Ba2ZnBiSb (Cmc21)

Ba2ZnBiSb was modelled from Ba2CdBi2 (Cmc21; itself a constructed crystal) by replacing Cd by Zn, then replacing 50% of the Bi by Sb in an ordered pattern.

Method
The geometry is from HSE06 (VASP, 520 eV cutoff) under symmetry constraints. Values from r2SCAN (VASP), the machine-learned potential PET-OMat-S and PBEsol (VASP) follow a separate relaxation.

Computing times, on virtual CPUs of a shared Intel Xeon server
Method | k-points | One run
HSE06 (VASP) | 3×2×3 | 9.4 min on 16 CPUs
PBEsol (VASP) | 5×3×5 | 4.4 min on 2 CPUs
r2SCAN (VASP) | 5×3×5 | 4.5 min on 12 CPUs
HSEsol (VASP) | 3×2×3 | 6.2 min on 16 CPUs
PET-OMat-S | n/a | under 1 s on 1 CPU
One run is the wall time to compute the 10-atom cell from scratch, at fixed geometry with those k-points, plus any analysis of its bands, orbitals and charges, which differs between methods. Semilocal runs correct the energies, forces and stresses of HSE06 (VASP) for a coarse k-mesh, and a single run's time leaves them out.

Spin-orbit coupling is left out of the properties listed below, though the crystal holds Bi and Sb. The HSE06 k-mesh is coarse, which can put its gap about 0.05 eV off.

Structure
Orthorhombic, Cmc21 (No. 36), with a = 4.830 Å, b = 18.076 Å, c = 8.611 Å
Zn 4a (0, 0.5874, 0.344)
Ba 4a (0, 0.0317, 0.992), 4a (0, 0.2129, 0.661)
Sb 4a (0, 0.1601, 0.280)
Bi 4a (0, 0.4341, 0.199)

Stability
At 0 K, PET-OMat-S finds no imaginary vibration in a supercell of 40 atoms.

Properties
Band gap (eV): HSE06 gives 0.52, r2SCAN gives 0.29, PBEsol gives 0.05
Formation energy (eV/atom): HSE06 gives −0.930, r2SCAN gives −0.953, PET-OMat-S gives −0.761, PBEsol gives −0.786
Volume per atom (Å³): HSE06 gives 37.59, r2SCAN gives 37.64, PET-OMat-S gives 38.44, PBEsol gives 35.95
Bulk modulus (GPa): PET-OMat-S gives 29

In HSE06 the gap is direct; the valence edge is mainly Bi p.